Relaxed structures from a DFT study of the etch step (*O)SiF3 + HCl(g) + H2O(g) → *OH + H2O(g) + SiClF3(g) (HCl breaking the last Si-O back bond, with H2O as the proton's relay; once the site has reacted with 1 HF) on α-quartz SiO2(0001) with 9.7 geminal silanols per nm²

They can include metastable forms, forms that only their symmetry keeps from distorting, and reference structures, such as a clean host or a free molecule. Many lattices were held, and may come from another functional. Learned potentials proposed many of the starting structures, and made any amorphous part.

A slab (1 Cl, 3 F, 30 H, 83 O and 35 Si atoms), relaxed in r2SCAN+rVV10 with the first 56 atoms held:
152
Lattice="12.8783 0 0 -6.4392 11.153 0 0 0 27.5" pbc="T T F"
O 4.898 0.035 6
H 0.004 0.703 6.009
O 0.299 1.628 6
H 8.283 2.296 6.009
O 8.578 3.221 6
H 3.683 3.89 6.009
O 3.978 4.815 6
H -0.916 5.483 6.009
O -0.621 6.408 6
H 7.363 7.076 6.009
O 7.658 8.001 6
H 2.764 8.669 6.009
O 3.058 9.595 6
H -1.836 10.263 6.009
H 6.634 0.006 6.192
H 2.035 1.599 6.192
H 10.314 3.192 6.192
H 5.714 4.786 6.192
H 1.115 6.379 6.192
H -3.484 7.972 6.192
H 4.794 9.565 6.192
O 7.541 0.274 6.441
O 2.942 1.867 6.441
O -1.658 3.46 6.441
O 6.621 5.053 6.441
O 2.022 6.647 6.441
O -2.578 8.24 6.441
O 5.701 9.833 6.441
Si 4.106 0.968 7.098
Si -0.493 2.562 7.098
Si 7.786 4.155 7.098
Si 3.187 5.748 7.098
Si -1.413 7.341 7.098
Si 6.866 8.935 7.098
Si 2.267 10.528 7.098
O 9.677 0.513 7.697
O 5.077 2.107 7.697
O 0.478 3.7 7.697
O 8.757 5.293 7.697
O 4.157 6.887 7.697
O -0.442 8.48 7.697
O -5.042 10.073 7.697
O -0.869 1.538 8.291
O 7.41 3.131 8.291
O 2.81 4.724 8.291
O -1.789 6.317 8.291
O 6.49 7.911 8.291
O 1.891 9.504 8.291
O -2.709 11.097 8.291
Si 10.744 0.739 8.89
Si 6.144 2.333 8.89
Si 1.545 3.926 8.89
Si -3.054 5.519 8.89
Si 5.225 7.113 8.89
Si 0.625 8.706 8.89
Si -3.974 10.299 8.89
O 6.622 0.911 9.485
O 2.05 2.52 9.504
O 10.288 4.107 9.51
O 5.719 5.698 9.476
O 1.084 7.285 9.494
O -3.48 8.889 9.483
O 4.799 10.468 9.461
O 10.056 1.571 10.09
O 5.478 3.166 10.1
O 0.858 4.761 10.093
O 9.139 6.386 10.093
O 4.504 7.933 10.074
O -0.066 9.533 10.091
O -4.658 11.135 10.087
Si 1.734 1.471 10.696
Si 10.005 3.06 10.712
Si 5.443 4.667 10.689
Si 0.826 6.251 10.71
Si -3.738 7.881 10.72
Si 4.449 9.435 10.653
Si -0.133 11.027 10.683
O 2.968 9.705 11.235
O 4.827 0.084 11.297
O 0.256 1.695 11.299
O 3.978 4.866 11.335
O 8.545 3.26 11.372
O -0.6 6.451 11.438
O 7.738 8.215 11.456
O -1.742 3.279 11.847
O 6.575 4.917 11.814
O 1.981 6.487 11.816
O -2.569 8.098 11.812
O 5.524 9.617 11.834
O 7.388 0.09 11.868
O 2.824 1.656 11.886
Si 2.312 10.584 12.423
Si 4.14 0.945 12.475
Si -0.435 2.576 12.468
Si 7.854 4.206 12.494
Si 3.276 5.786 12.463
Si -1.331 7.38 12.545
Si 6.866 9.054 12.526
O 9.774 0.567 12.925
O 5.198 2.036 13.018
O 0.649 3.646 12.995
O 8.948 5.26 13.02
O 4.333 6.874 12.99
O -0.289 8.481 13.112
O -5.184 10.367 13.061
H -5.786 11.02 13.457
O -0.826 1.611 13.707
O 2.838 4.891 13.737
O 1.997 9.648 13.703
O -2.642 11.147 13.741
O 7.352 3.352 13.773
O -1.825 6.554 13.835
O 6.483 8.13 13.789
Si 10.746 0.786 14.216
Si 6.161 2.391 14.272
Si 1.577 4.027 14.266
Si -2.974 5.513 14.32
Si 5.263 7.201 14.283
Si 0.782 8.769 14.291
F -3.638 8.825 14.555
O -2.052 4.255 14.796
Si -3.472 10.358 14.841
O 4.958 10.606 14.813
O 6.03 5.92 14.916
O 1.491 7.474 14.944
O 6.964 1.188 14.987
O 2.294 2.761 14.994
H 4.236 3.141 15.141
H 10.415 3.434 15.139
H 1.056 6.613 15.14
H 4.528 9.786 15.116
H 6.659 0.272 15.172
H -0.295 4.731 15.234
H 5.583 5.121 15.236
H 8.958 1.583 15.295
O 9.922 1.719 15.277
O 0.666 4.929 15.276
H 3.377 7.782 15.327
O 5.192 3.174 15.358
H 8.059 6.18 15.383
O 4.327 8.005 15.353
O 0.09 9.74 15.416
O 9.001 6.031 15.548
F -4.716 11.064 15.48
H -0.756 9.501 15.814
H 1.956 2.49 15.877
F -2.47 10.326 16.108
H 4.951 2.179 16.982
H 4.568 0.715 17.313
O 4.581 1.609 17.682
H 3.122 1.966 17.893
Cl 1.783 2.249 17.985

A slab (1 Cl, 3 F, 30 H, 83 O and 35 Si atoms), relaxed in r2SCAN+rVV10 with the first 56 atoms held:
152
Lattice="12.8783 0 0 -6.4392 11.153 0 0 0 27.5" pbc="T T F"
O 4.898 0.035 6
H 0.004 0.703 6.009
O 0.299 1.628 6
H 8.283 2.296 6.009
O 8.578 3.221 6
H 3.683 3.89 6.009
O 3.978 4.815 6
H -0.916 5.483 6.009
O -0.621 6.408 6
H 7.363 7.076 6.009
O 7.658 8.001 6
H 2.764 8.669 6.009
O 3.058 9.595 6
H -1.836 10.263 6.009
H 6.634 0.006 6.192
H 2.035 1.599 6.192
H 10.314 3.192 6.192
H 5.714 4.786 6.192
H 1.115 6.379 6.192
H -3.484 7.972 6.192
H 4.794 9.565 6.192
O 7.541 0.274 6.441
O 2.942 1.867 6.441
O -1.658 3.46 6.441
O 6.621 5.053 6.441
O 2.022 6.647 6.441
O -2.578 8.24 6.441
O 5.701 9.833 6.441
Si 4.106 0.968 7.098
Si -0.493 2.562 7.098
Si 7.786 4.155 7.098
Si 3.187 5.748 7.098
Si -1.413 7.341 7.098
Si 6.866 8.935 7.098
Si 2.267 10.528 7.098
O 9.677 0.513 7.697
O 5.077 2.107 7.697
O 0.478 3.7 7.697
O 8.757 5.293 7.697
O 4.157 6.887 7.697
O -0.442 8.48 7.697
O -5.042 10.073 7.697
O -0.869 1.538 8.291
O 7.41 3.131 8.291
O 2.81 4.724 8.291
O -1.789 6.317 8.291
O 6.49 7.911 8.291
O 1.891 9.504 8.291
O -2.709 11.097 8.291
Si 10.744 0.739 8.89
Si 6.144 2.333 8.89
Si 1.545 3.926 8.89
Si -3.054 5.519 8.89
Si 5.225 7.113 8.89
Si 0.625 8.706 8.89
Si -3.974 10.299 8.89
O 6.535 0.908 9.539
O 2.043 2.513 9.488
O 10.33 4.098 9.457
O 5.697 5.699 9.493
O 1.097 7.291 9.497
O -3.49 8.877 9.464
O 4.834 10.478 9.457
O 10.046 1.561 10.082
O 5.471 3.178 10.091
O 0.872 4.758 10.097
O 9.151 6.366 10.1
O 4.524 7.943 10.08
O -0.081 9.54 10.094
O -4.627 11.138 10.108
Si 1.783 1.483 10.708
Si 10.016 3.064 10.656
Si 5.42 4.663 10.7
Si 0.84 6.25 10.707
Si -3.703 7.869 10.709
Si 4.505 9.446 10.655
Si -0.169 11.016 10.751
O 8.536 3.311 11.244
O 3.032 9.731 11.241
O 0.31 1.701 11.346
O 3.966 4.836 11.381
O -0.593 6.425 11.418
O 4.857 0.032 11.535
O 7.774 8.152 11.463
O 2.908 1.727 11.846
O -1.756 3.272 11.812
O 6.553 4.916 11.828
O 1.995 6.486 11.817
O -2.505 8.11 11.757
O 5.604 9.62 11.819
O 7.43 0.101 11.856
Si 7.892 4.23 12.401
Si 2.366 10.631 12.403
Si -0.443 2.602 12.454
Si 3.263 5.769 12.495
Si -1.274 7.407 12.516
Si 6.917 9.006 12.526
Si 4.128 1.004 12.628
O 9.803 0.648 12.882
O 8.976 5.308 12.9
O 0.572 3.742 12.974
O 4.34 6.828 13.034
O -0.12 8.415 13.035
O 5.249 2.088 13.114
O -5.047 10.231 13.108
H -5.578 10.854 13.635
O -0.838 1.706 13.741
O 7.52 3.331 13.689
O 2.087 9.705 13.699
O 2.775 4.925 13.793
O -1.803 6.577 13.797
O 6.493 8.086 13.78
O 3.543 0.374 13.989
Si 10.742 0.841 14.2
Si -3.034 5.628 14.238
F -2.354 9.226 14.241
Si 6.33 2.418 14.269
Si 1.431 4.172 14.263
Si 5.261 7.202 14.31
Si 0.864 8.815 14.253
O 4.935 10.635 14.756
O -2.264 4.361 14.892
O 7.053 1.183 14.999
O 5.958 5.882 15
O 1.582 7.569 14.993
Si -3.362 10.279 14.985
H 6.757 0.245 15.111
O 1.961 2.918 15.147
H 10.221 3.491 15.115
H 6.924 5.986 15.149
H 4.497 9.826 15.074
H 1.488 2.049 15.182
H -0.426 4.971 15.201
O 0.531 5.171 15.187
H 1.099 6.726 15.163
H 8.941 1.548 15.307
O 9.897 1.743 15.272
H 5.608 4.302 15.333
O 8.821 6.314 15.303
H 3.379 7.816 15.337
O 0.116 9.799 15.328
H -4.06 7.288 15.379
O 4.338 8.019 15.369
O 5.597 3.312 15.452
F -4.219 8.974 15.513
H -0.798 9.616 15.577
Cl 1.374 0.244 15.877
H 3.026 2.535 16.176
H 4.652 2.707 16.254
F -2.395 10.597 16.28
H 3.883 1.274 16.708
O 3.82 2.252 16.758

A slab (1 Cl, 3 F, 30 H, 83 O and 35 Si atoms), relaxed in r2SCAN+rVV10 with the first 56 atoms held:
152
Lattice="12.8783 0 0 -6.4392 11.153 0 0 0 27.5" pbc="T T F"
O 4.898 0.035 6
H 0.004 0.703 6.009
O 0.299 1.628 6
H 8.283 2.296 6.009
O 8.578 3.221 6
H 3.683 3.89 6.009
O 3.978 4.815 6
H -0.916 5.483 6.009
O -0.621 6.408 6
H 7.363 7.076 6.009
O 7.658 8.001 6
H 2.764 8.669 6.009
O 3.058 9.595 6
H -1.836 10.263 6.009
H 6.634 0.006 6.192
H 2.035 1.599 6.192
H 10.314 3.192 6.192
H 5.714 4.786 6.192
H 1.115 6.379 6.192
H -3.484 7.972 6.192
H 4.794 9.565 6.192
O 7.541 0.274 6.441
O 2.942 1.867 6.441
O -1.658 3.46 6.441
O 6.621 5.053 6.441
O 2.022 6.647 6.441
O -2.578 8.24 6.441
O 5.701 9.833 6.441
Si 4.106 0.968 7.098
Si -0.493 2.562 7.098
Si 7.786 4.155 7.098
Si 3.187 5.748 7.098
Si -1.413 7.341 7.098
Si 6.866 8.935 7.098
Si 2.267 10.528 7.098
O 9.677 0.513 7.697
O 5.077 2.107 7.697
O 0.478 3.7 7.697
O 8.757 5.293 7.697
O 4.157 6.887 7.697
O -0.442 8.48 7.697
O -5.042 10.073 7.697
O -0.869 1.538 8.291
O 7.41 3.131 8.291
O 2.81 4.724 8.291
O -1.789 6.317 8.291
O 6.49 7.911 8.291
O 1.891 9.504 8.291
O -2.709 11.097 8.291
Si 10.744 0.739 8.89
Si 6.144 2.333 8.89
Si 1.545 3.926 8.89
Si -3.054 5.519 8.89
Si 5.225 7.113 8.89
Si 0.625 8.706 8.89
Si -3.974 10.299 8.89
O 6.536 0.909 9.54
O 2.044 2.514 9.492
O 10.328 4.097 9.456
O 5.7 5.7 9.493
O 1.099 7.291 9.496
O -3.487 8.878 9.466
O 4.833 10.477 9.454
O 10.046 1.561 10.082
O 5.47 3.178 10.091
O 0.869 4.759 10.095
O 9.153 6.367 10.101
O 4.518 7.942 10.077
O -0.082 9.54 10.094
O -4.63 11.138 10.106
Si 4.497 9.445 10.65
Si 1.777 1.482 10.709
Si 10.013 3.064 10.655
Si 5.418 4.663 10.699
Si 0.836 6.251 10.705
Si -3.706 7.871 10.71
Si -0.171 11.015 10.75
O 8.532 3.311 11.24
O 3.022 9.735 11.228
O 0.302 1.702 11.341
O 3.963 4.838 11.376
O -0.599 6.431 11.411
O 4.852 0.031 11.53
O 7.764 8.154 11.452
O -1.761 3.273 11.814
O 6.55 4.914 11.83
O 1.989 6.485 11.819
O -2.516 8.111 11.769
O 5.589 9.615 11.82
O 7.423 0.1 11.86
O 2.898 1.719 11.853
Si 7.888 4.226 12.401
Si 2.363 10.628 12.398
Si -0.448 2.6 12.452
Si 3.26 5.769 12.493
Si -1.277 7.406 12.516
Si 6.91 9.009 12.519
Si 4.122 0.997 12.628
O 9.801 0.643 12.879
O 8.973 5.301 12.904
O 0.57 3.739 12.97
O 4.338 6.828 13.033
O -0.122 8.412 13.036
O 5.24 2.081 13.119
O -5.056 10.237 13.087
H -5.576 10.848 13.64
O -0.843 1.705 13.74
O 7.514 3.322 13.685
O 2.092 9.696 13.691
O 2.775 4.921 13.789
O -1.801 6.569 13.795
O 6.493 8.088 13.774
O 3.546 0.353 13.988
Si 10.738 0.839 14.198
Si -3.033 5.622 14.239
Si 6.324 2.413 14.271
Si 1.432 4.168 14.259
Si 5.262 7.203 14.305
Si 0.869 8.808 14.25
F -2.324 9.215 14.286
O 4.932 10.636 14.761
O -2.264 4.357 14.896
O 7.046 1.181 15.005
O 5.961 5.883 14.995
O 1.587 7.56 14.986
Si -3.345 10.276 15.004
H 6.757 0.239 15.113
O 1.966 2.912 15.139
H 10.219 3.486 15.116
H 6.926 5.987 15.147
H 4.495 9.826 15.075
H 1.494 2.042 15.176
H -0.423 4.964 15.205
O 0.534 5.164 15.187
H 1.101 6.719 15.16
H 8.933 1.547 15.302
O 9.89 1.743 15.267
H 5.61 4.304 15.329
O 8.825 6.313 15.304
H 3.383 7.813 15.337
O 0.131 9.793 15.33
H -4.058 7.287 15.374
O 4.341 8.019 15.367
O 5.595 3.314 15.451
F -4.223 8.976 15.502
H -0.783 9.605 15.578
Cl 1.379 0.243 15.879
H 3.021 2.552 16.176
H 4.648 2.723 16.257
F -2.393 10.605 16.302
H 3.874 1.298 16.73
O 3.813 2.276 16.765

A slab (1 Cl, 3 F, 30 H, 83 O and 35 Si atoms), relaxed in r2SCAN+rVV10 with the first 56 atoms held:
152
Lattice="12.8783 0 0 -6.4392 11.153 0 0 0 27.5" pbc="T T F"
O 4.898 0.035 6
H 0.004 0.703 6.009
O 0.299 1.628 6
H 8.283 2.296 6.009
O 8.578 3.221 6
H 3.683 3.89 6.009
O 3.978 4.815 6
H -0.916 5.483 6.009
O -0.621 6.408 6
H 7.363 7.076 6.009
O 7.658 8.001 6
H 2.764 8.669 6.009
O 3.058 9.595 6
H -1.836 10.263 6.009
H 6.634 0.006 6.192
H 2.035 1.599 6.192
H 10.314 3.192 6.192
H 5.714 4.786 6.192
H 1.115 6.379 6.192
H -3.484 7.972 6.192
H 4.794 9.565 6.192
O 7.541 0.274 6.441
O 2.942 1.867 6.441
O -1.658 3.46 6.441
O 6.621 5.053 6.441
O 2.022 6.647 6.441
O -2.578 8.24 6.441
O 5.701 9.833 6.441
Si 4.106 0.968 7.098
Si -0.493 2.562 7.098
Si 7.786 4.155 7.098
Si 3.187 5.748 7.098
Si -1.413 7.341 7.098
Si 6.866 8.935 7.098
Si 2.267 10.528 7.098
O 9.677 0.513 7.697
O 5.077 2.107 7.697
O 0.478 3.7 7.697
O 8.757 5.293 7.697
O 4.157 6.887 7.697
O -0.442 8.48 7.697
O -5.042 10.073 7.697
O -0.869 1.538 8.291
O 7.41 3.131 8.291
O 2.81 4.724 8.291
O -1.789 6.317 8.291
O 6.49 7.911 8.291
O 1.891 9.504 8.291
O -2.709 11.097 8.291
Si 10.744 0.739 8.89
Si 6.144 2.333 8.89
Si 1.545 3.926 8.89
Si -3.054 5.519 8.89
Si 5.225 7.113 8.89
Si 0.625 8.706 8.89
Si -3.974 10.299 8.89
O 6.65 0.914 9.46
O 2.046 2.527 9.523
O 10.307 4.096 9.47
O 5.682 5.685 9.48
O 1.094 7.304 9.54
O -3.496 8.878 9.472
O 4.807 10.477 9.474
O 10.018 1.562 10.071
O 5.478 3.156 10.109
O 0.837 4.77 10.075
O 9.148 6.367 10.101
O 4.529 7.941 10.085
O -0.07 9.55 10.083
O -4.646 11.143 10.092
Si 1.748 1.474 10.722
Si 9.962 3.058 10.657
Si 5.404 4.657 10.694
Si 0.809 6.242 10.728
Si -3.769 7.871 10.706
Si 4.483 9.441 10.672
Si -0.106 11.049 10.672
O 4.874 0.163 11.297
O 0.259 1.711 11.314
O 8.493 3.316 11.266
O 2.999 9.69 11.262
O 3.942 4.825 11.359
O -0.639 6.453 11.422
O 7.686 8.143 11.414
O 7.436 0.118 11.837
O -1.832 3.248 11.835
O 6.525 4.934 11.83
O -2.608 8.123 11.808
O 5.558 9.642 11.848
O 2.851 1.673 11.897
O 1.935 6.41 11.882
Si -0.49 2.601 12.429
Si 7.838 4.225 12.431
Si 2.341 10.602 12.42
Si 4.176 0.968 12.513
Si 3.229 5.689 12.523
Si -1.347 7.417 12.512
Si 6.91 9.061 12.517
O 9.832 0.565 12.912
O 0.491 3.792 12.9
O 8.927 5.301 12.954
O -5.133 10.327 13.027
O 5.181 2.072 13.142
O 4.272 6.776 13.078
O -0.263 8.483 13.053
H -4.199 10.338 13.317
O 7.431 3.342 13.711
O 1.988 9.703 13.717
O -2.64 11.043 13.677
O -0.848 1.735 13.76
O 2.78 4.747 13.777
O -1.871 6.629 13.83
O 6.471 8.108 13.757
Si 10.727 0.876 14.234
Si 1.401 4.033 14.212
Si 6.245 2.426 14.321
Si -3.049 5.605 14.261
Si 5.235 7.231 14.296
Si 0.759 8.816 14.263
H 3.783 0.266 14.598
H 1.006 1.951 14.807
O 7.049 1.166 14.939
O 1.722 2.595 14.929
O -2.219 4.384 14.927
O 1.48 7.547 14.957
O 4.866 10.763 15.013
H 6.702 0.265 15.124
H 10.261 3.493 15.097
O 5.881 5.933 15.051
H 1.046 6.678 15.119
H 4.49 9.866 15.109
H 8.888 1.66 15.226
O 9.842 1.874 15.192
H -0.372 4.856 15.248
O 0.59 5.039 15.216
H 6.848 5.997 15.178
O 8.757 6.258 15.319
H 3.359 7.898 15.293
O 4.309 8.126 15.303
O -0.021 9.767 15.349
H 5.433 4.178 15.444
O 5.492 3.206 15.528
H -0.955 9.583 15.511
H 2.961 1.649 15.818
F -2.671 9.209 16.049
O 3.669 1.029 16.09
H 9.031 6.401 16.231
H 4.394 1.632 16.319
Cl -5.425 10.188 16.484
Si -3.751 9.398 17.188
F -4.023 7.929 17.707
F -3.115 10.185 18.376

A slab (1 Cl, 3 F, 30 H, 83 O and 35 Si atoms), relaxed in r2SCAN+rVV10 with the first 56 atoms held:
152
Lattice="12.8783 0 0 -6.4392 11.153 0 0 0 27.5" pbc="T T F"
O 4.898 0.035 6
H 0.004 0.703 6.009
O 0.299 1.628 6
H 8.283 2.296 6.009
O 8.578 3.221 6
H 3.683 3.89 6.009
O 3.978 4.815 6
H -0.916 5.483 6.009
O -0.621 6.408 6
H 7.363 7.076 6.009
O 7.658 8.001 6
H 2.764 8.669 6.009
O 3.058 9.595 6
H -1.836 10.263 6.009
H 6.634 0.006 6.192
H 2.035 1.599 6.192
H 10.314 3.192 6.192
H 5.714 4.786 6.192
H 1.115 6.379 6.192
H -3.484 7.972 6.192
H 4.794 9.565 6.192
O 7.541 0.274 6.441
O 2.942 1.867 6.441
O -1.658 3.46 6.441
O 6.621 5.053 6.441
O 2.022 6.647 6.441
O -2.578 8.24 6.441
O 5.701 9.833 6.441
Si 4.106 0.968 7.098
Si -0.493 2.562 7.098
Si 7.786 4.155 7.098
Si 3.187 5.748 7.098
Si -1.413 7.341 7.098
Si 6.866 8.935 7.098
Si 2.267 10.528 7.098
O 9.677 0.513 7.697
O 5.077 2.107 7.697
O 0.478 3.7 7.697
O 8.757 5.293 7.697
O 4.157 6.887 7.697
O -0.442 8.48 7.697
O -5.042 10.073 7.697
O -0.869 1.538 8.291
O 7.41 3.131 8.291
O 2.81 4.724 8.291
O -1.789 6.317 8.291
O 6.49 7.911 8.291
O 1.891 9.504 8.291
O -2.709 11.097 8.291
Si 10.744 0.739 8.89
Si 6.144 2.333 8.89
Si 1.545 3.926 8.89
Si -3.054 5.519 8.89
Si 5.225 7.113 8.89
Si 0.625 8.706 8.89
Si -3.974 10.299 8.89
O 6.628 0.91 9.478
O 2.047 2.515 9.495
O 10.286 4.107 9.511
O 5.716 5.696 9.474
O 1.083 7.283 9.493
O -3.486 8.887 9.482
O 4.801 10.471 9.465
O 10.052 1.571 10.088
O 5.479 3.164 10.102
O 0.859 4.757 10.094
O 9.138 6.386 10.093
O 4.517 7.937 10.081
O -0.066 9.533 10.089
O -4.657 11.133 10.091
Si 1.733 1.474 10.691
Si 10 3.058 10.712
Si 5.44 4.665 10.687
Si 0.825 6.248 10.707
Si -3.731 7.88 10.721
Si 4.463 9.438 10.661
Si -0.131 11.028 10.677
O 4.825 0.089 11.278
O 0.257 1.692 11.3
O 3.974 4.862 11.331
O 2.986 9.702 11.253
O 8.54 3.259 11.371
O -0.602 6.438 11.434
O 7.756 8.217 11.481
O -1.746 3.274 11.847
O 6.571 4.919 11.813
O 1.978 6.483 11.815
O -2.552 8.101 11.798
O 5.553 9.634 11.831
O 7.39 0.087 11.861
O 2.825 1.664 11.877
Si 2.312 10.586 12.428
Si 4.13 0.928 12.467
Si -0.437 2.575 12.469
Si 7.845 4.2 12.496
Si 3.271 5.778 12.461
Si -1.327 7.373 12.541
Si 6.867 9.038 12.546
O 9.769 0.575 12.926
O 5.192 1.997 13.041
O 0.641 3.649 12.994
O 8.939 5.254 13.026
O 4.324 6.869 12.988
O -0.28 8.468 13.105
O -5.186 10.353 13.131
H -5.807 11.025 13.469
O -0.822 1.6 13.704
O 2.835 4.883 13.736
O 1.991 9.658 13.711
O -2.692 11.099 13.691
O 7.336 3.345 13.769
O -1.831 6.548 13.827
O 6.462 8.118 13.799
Si 10.743 0.785 14.216
Si 6.156 2.378 14.285
Si 1.569 4.028 14.267
Si -2.976 5.507 14.32
Si 5.239 7.189 14.293
Si 0.772 8.779 14.296
F -3.735 8.739 14.418
Si -3.594 10.278 14.717
O -2.049 4.25 14.791
O 4.952 10.597 14.802
O 6.005 5.911 14.93
O 6.977 1.188 15.004
O 2.275 2.756 14.994
O 1.492 7.492 14.958
H 10.419 3.434 15.144
H 4.515 9.783 15.112
H 6.675 0.269 15.186
H 4.23 3.126 15.152
H -0.298 4.74 15.237
H 5.565 5.107 15.245
H 1.058 6.631 15.156
H 8.961 1.581 15.304
O 9.926 1.716 15.282
O 0.663 4.941 15.272
H 3.349 7.784 15.324
O 5.185 3.159 15.368
H 8.067 6.184 15.392
O 4.301 8.001 15.352
O 0.051 9.747 15.401
F -4.753 11.016 15.483
O 9.007 6.018 15.555
H -0.849 9.558 15.701
H 1.931 2.484 15.874
F -2.556 10.162 15.976
H 4.875 1.995 16.943
H 4.381 0.532 17.118
O 4.453 1.383 17.573
H 3.03 1.837 17.839
Cl 1.723 2.234 17.97

A slab (1 Cl, 3 F, 30 H, 83 O and 35 Si atoms), relaxed in r2SCAN+rVV10 with the first 56 atoms held:
152
Lattice="12.8783 0 0 -6.4392 11.153 0 0 0 27.5" pbc="T T F"
O 4.898 0.035 6
H 0.004 0.703 6.009
O 0.299 1.628 6
H 8.283 2.296 6.009
O 8.578 3.221 6
H 3.683 3.89 6.009
O 3.978 4.815 6
H -0.916 5.483 6.009
O -0.621 6.408 6
H 7.363 7.076 6.009
O 7.658 8.001 6
H 2.764 8.669 6.009
O 3.058 9.595 6
H -1.836 10.263 6.009
H 6.634 0.006 6.192
H 2.035 1.599 6.192
H 10.314 3.192 6.192
H 5.714 4.786 6.192
H 1.115 6.379 6.192
H -3.484 7.972 6.192
H 4.794 9.565 6.192
O 7.541 0.274 6.441
O 2.942 1.867 6.441
O -1.658 3.46 6.441
O 6.621 5.053 6.441
O 2.022 6.647 6.441
O -2.578 8.24 6.441
O 5.701 9.833 6.441
Si 4.106 0.968 7.098
Si -0.493 2.562 7.098
Si 7.786 4.155 7.098
Si 3.187 5.748 7.098
Si -1.413 7.341 7.098
Si 6.866 8.935 7.098
Si 2.267 10.528 7.098
O 9.677 0.513 7.697
O 5.077 2.107 7.697
O 0.478 3.7 7.697
O 8.757 5.293 7.697
O 4.157 6.887 7.697
O -0.442 8.48 7.697
O -5.042 10.073 7.697
O -0.869 1.538 8.291
O 7.41 3.131 8.291
O 2.81 4.724 8.291
O -1.789 6.317 8.291
O 6.49 7.911 8.291
O 1.891 9.504 8.291
O -2.709 11.097 8.291
Si 10.744 0.739 8.89
Si 6.144 2.333 8.89
Si 1.545 3.926 8.89
Si -3.054 5.519 8.89
Si 5.225 7.113 8.89
Si 0.625 8.706 8.89
Si -3.974 10.299 8.89
O 6.634 0.912 9.471
O 2.053 2.522 9.508
O 10.314 4.101 9.475
O 5.689 5.69 9.484
O 1.093 7.3 9.531
O -3.487 8.884 9.477
O 4.801 10.473 9.471
O 10.021 1.562 10.07
O 5.477 3.158 10.106
O 0.851 4.765 10.083
O 9.146 6.379 10.098
O 4.513 7.935 10.079
O -0.073 9.548 10.083
O -4.642 11.14 10.098
Si 1.749 1.479 10.705
Si 9.965 3.058 10.659
Si 5.413 4.657 10.697
Si 0.826 6.243 10.73
Si -3.728 7.877 10.719
Si 4.455 9.434 10.658
Si -0.118 11.043 10.681
O 4.86 0.145 11.319
O 0.261 1.698 11.302
O 8.492 3.314 11.252
O 2.978 9.688 11.253
O 3.948 4.819 11.356
O -0.608 6.443 11.443
O 7.747 8.201 11.459
O 7.418 0.108 11.849
O -1.823 3.233 11.834
O 6.534 4.931 11.83
O -2.556 8.112 11.8
O 5.542 9.62 11.831
O 2.834 1.679 11.899
O 1.966 6.428 11.866
Si -0.484 2.589 12.429
Si 7.849 4.219 12.433
Si 2.324 10.589 12.427
Si 4.153 0.973 12.511
Si 3.246 5.696 12.519
Si -1.332 7.381 12.548
Si 6.86 9.014 12.53
O 9.815 0.557 12.908
O 0.515 3.752 12.915
O 8.945 5.28 12.951
O 4.304 6.762 13.078
O -0.276 8.468 13.114
O -5.195 10.331 13.105
O 5.175 2.035 13.16
H -5.83 10.998 13.419
O -0.803 1.636 13.712
O 7.441 3.298 13.684
O 1.989 9.679 13.717
O -2.7 11.105 13.699
O 2.783 4.763 13.77
O -1.859 6.569 13.835
O 6.457 8.084 13.771
Si 10.764 0.786 14.211
Si 1.414 4.049 14.223
Si 6.263 2.403 14.319
Si -3.021 5.524 14.285
Si 5.262 7.154 14.33
Si 0.778 8.787 14.302
F -3.734 8.767 14.496
O -2.103 4.261 14.761
Si -3.572 10.305 14.755
O 5.009 10.618 14.802
O 7.067 1.146 14.945
O 1.823 2.646 14.966
O 6.057 5.928 15.011
O 1.51 7.511 14.964
H 1.103 2.009 15.067
H 10.361 3.449 15.118
H 4.59 9.785 15.098
H 6.72 0.254 15.164
H -0.387 4.849 15.223
O 0.577 5.038 15.21
H 1.06 6.654 15.154
H 8.966 1.543 15.289
O 9.93 1.698 15.274
H 5.696 5.053 15.271
O 5.547 3.329 15.446
H 7.976 6.116 15.356
H 3.391 7.819 15.352
O 4.344 8.033 15.359
O 0.053 9.748 15.411
O 8.935 6.029 15.497
F -4.77 11.068 15.457
H -0.832 9.555 15.747
F -2.579 10.258 16.037
H 4.921 2.879 16.061
H 2.95 2.183 16.24
O 3.692 2.017 16.861
H 3.766 1.058 16.954
H 3.164 2.78 18.467
Cl 2.724 3.345 19.55
